Relaxed structures: Cc Ga2Se3(010) on P4mm BaTiO3(110)

1 cell of Ga2Se3(010) on 2 of BaTiO3(110), with [100] along [1-11]; the film is strained by +4.0% and +3.6% in the plane and −1.7% along its normal. The learned potential PET-MAD placed the film on the substrate, for up to three pairs of terminations. DFT then relaxed up to 6 Å on each side of the interface, with the rest of the substrate held and the rest of the film rigid, and the same atoms of each slab alone.

The interface (14 Ba, 16 Ga, 42 O, 24 Se and 14 Ti atoms), relaxed in r2SCAN+rVV10:
110
Lattice="4.0379 5.6231 0 -4.0379 5.6231 0 0 0 56" pbc="T T F"
O -2.065 7.019 6.881
O 1.973 7.019 6.881
Ba -0.002 5.618 7.903
Ba -0.002 11.241 7.903
O -0.074 2.929 8.064
Ti -1.979 8.215 8.145
Ti 2.059 8.215 8.145
O -0.074 8.552 8.064
O -2.082 4.353 9.388
O 1.956 4.353 9.388
O -2.053 7.079 9.552
O 1.985 7.079 9.552
Ba 0.016 2.79 10.902
Ti -1.935 5.542 10.858
Ti 2.103 5.542 10.858
O -0.091 5.612 10.856
O 3.947 5.612 10.856
Ba 0.016 8.413 10.902
O -2.063 4.217 12.284
O 1.974 4.217 12.284
O -2.064 7.029 12.284
O 1.974 7.029 12.284
Ti -1.951 2.812 13.69
O -0.085 2.812 13.69
Ba -4.025 5.623 13.69
Ba 0.013 5.623 13.69
Ti -1.951 8.435 13.69
O -0.085 8.435 13.69
O -2.063 4.217 15.095
O 1.974 4.217 15.095
O -2.064 7.029 15.095
O 1.974 7.029 15.095
Ba 0.013 2.812 16.501
Ti -1.951 5.623 16.501
O -0.085 5.623 16.501
Ti 2.087 5.623 16.501
O 3.953 5.623 16.501
Ba 0.013 8.435 16.501
O -2.063 4.217 17.907
O 1.974 4.217 17.907
O -2.064 7.029 17.907
O 1.974 7.029 17.907
Ti -1.951 2.812 19.313
O -0.085 2.812 19.313
Ba -4.025 5.623 19.313
Ba 0.013 5.623 19.313
Ti -1.951 8.435 19.313
O -0.085 8.435 19.313
O -2.061 4.235 20.75
O -2.07 7.081 20.707
O 1.972 7.052 20.686
O 1.977 4.244 20.76
Ba 0.014 2.828 22.098
O -0.095 5.65 22.14
Ti 2.11 5.619 22.134
O 3.939 5.658 22.136
Ba 0.017 8.452 22.083
Ti -1.932 5.561 22.153
O 1.967 7.134 23.385
O -2.05 7.108 23.52
O -2.098 4.411 23.61
O 1.961 4.4 23.686
O -0.09 2.915 24.801
Ti 2.079 8.257 24.832
Ti -1.943 8.392 24.758
O -0.08 8.546 24.831
Ba 0.04 0.081 25.228
Ba -0.027 5.691 25.172
O 1.984 7.019 26.039
O -2.098 7.356 26.322
Se -0.167 3.865 27.896
Ga -2.167 8.218 27.986
Se -0.094 9.453 27.976
Se 1.871 6.722 29.741
Ga -0.152 10.909 29.846
Ga -0.129 5.178 29.882
Se -2.15 6.696 29.894
Ga 2.044 8.209 31.713
Se -0.058 3.9 31.85
Se -0.136 9.462 31.815
Se 1.878 6.648 33.619
Se -2.042 6.685 33.645
Ga 0.018 11.033 33.709
Se -0.138 3.922 35.489
Ga -2.158 8.069 35.542
Ga 1.877 8.063 35.627
Se -0.133 9.548 35.682
Ga 0.016 5.409 37.462
Se -2.159 6.653 37.549
Se 1.995 6.682 37.527
Se -0.141 3.837 39.353
Ga -2.001 8.221 39.444
Se -0.023 9.496 39.379
Se 1.881 6.734 41.224
Ga -0.139 10.88 41.277
Ga -0.142 5.251 41.362
Se -2.152 6.737 41.417
Ga 2.035 8.221 43.196
Se -0.024 3.87 43.261
Se -0.14 9.465 43.283
Se 1.88 6.641 45.083
Se -2.08 6.716 45.091
Ga 0.021 11.014 45.203
Se -0.155 3.847 46.973
Ga -2.164 7.984 47.079
Ga 1.845 8.073 47.08
Se -0.152 9.528 47.17
Ga -0.186 5.726 48.475
Se 1.919 6.607 48.938
Se -2.174 6.73 49.107

The strained slab of Cc Ga2Se3(010) alone (16 Ga and 24 Se atoms), relaxed in r2SCAN+rVV10:
40
Lattice="4.0379 5.6231 0 -4.0379 5.6231 0 0 0 34.56" pbc="T T F"
Se -0.128 3.902 6.625
Se -0.073 9.403 6.792
Ga 1.861 2.897 7.255
Se 1.895 6.703 8.564
Ga -0.119 5.158 8.652
Ga -0.146 10.87 8.651
Se -2.146 6.648 8.76
Ga 2.066 8.193 10.529
Se -0.033 3.892 10.64
Se -0.113 9.444 10.65
Se 1.905 6.638 12.446
Se -2.016 6.674 12.472
Ga 0.044 11.022 12.537
Se -0.111 3.911 14.317
Ga -2.132 8.058 14.37
Ga 1.904 8.052 14.455
Se -0.107 9.538 14.51
Ga 0.042 5.398 16.289
Se -2.133 6.643 16.376
Se 2.022 6.671 16.354
Se -0.114 3.826 18.18
Se 0.003 9.486 18.207
Ga -1.975 8.21 18.271
Se 1.907 6.723 20.051
Ga -0.113 10.87 20.104
Ga -0.115 5.24 20.189
Se -2.126 6.726 20.244
Ga 2.061 8.21 22.023
Se 0.003 3.86 22.089
Se -0.114 9.454 22.111
Se 1.906 6.631 23.911
Se -2.054 6.706 23.919
Ga 0.047 11.004 24.03
Se -0.129 3.836 25.801
Ga -2.138 7.973 25.907
Ga 1.871 8.062 25.907
Se -0.125 9.518 25.998
Ga -0.16 5.715 27.303
Se 1.945 6.596 27.766
Se -2.148 6.719 27.934
